Relaxed structures from a DFT study of the gas-phase reaction WCl5 + cyclo[NHSiH2NHSiH2] → W(cyclo[NSiH2NHSiH2])Cl4 + HCl; second reactant: a molecular model of a silazane ring of two Si, surface modeled: silicon nitride

They can include metastable forms and fragments. Learned potentials proposed many of the starting structures.

A free molecule (4 Cl, 5 H, 2 N, 2 Si and 1 W atoms, doublet), relaxed in ωB97X-D3(BJ):
14
pbc="F F F"
W -0.164 -0.864 1.742
Cl -0.304 1.211 2.783
Cl 1.734 -1.305 2.898
Cl -2.237 -1.374 2.506
Cl -0.031 -2.956 0.737
N -0.01 -0.051 0.101
Si 0.164 -0.653 -1.562
H -1.007 -1.438 -2.002
H 1.419 -1.407 -1.76
N 0.19 1.01 -2.036
H 0.276 1.455 -2.932
Si 0.023 1.643 -0.435
H -1.24 2.35 -0.141
H 1.186 2.378 0.101

The reactants' complex (5 Cl, 6 H, 2 N, 2 Si and 1 W atoms, doublet), relaxed in ωB97X-D3(BJ):
16
pbc="F F F"
W -1.312 1.358 -0.66
Cl -0.019 3.246 -0.398
Cl -1.897 1.618 1.572
Cl -2.112 -0.807 -0.7
Cl -3.208 2.219 -1.483
Cl -0.272 1.1 -2.721
N 1.18 -1.945 0.682
H 1.322 -2.925 0.854
Si 0.338 -0.75 1.598
H 1.092 -0.106 2.698
H -1.006 -1.145 2.043
N 0.46 0.315 0.135
H 1.129 1.065 0.298
Si 1.24 -1.039 -0.785
H 2.577 -0.581 -1.227
H 0.489 -1.624 -1.905
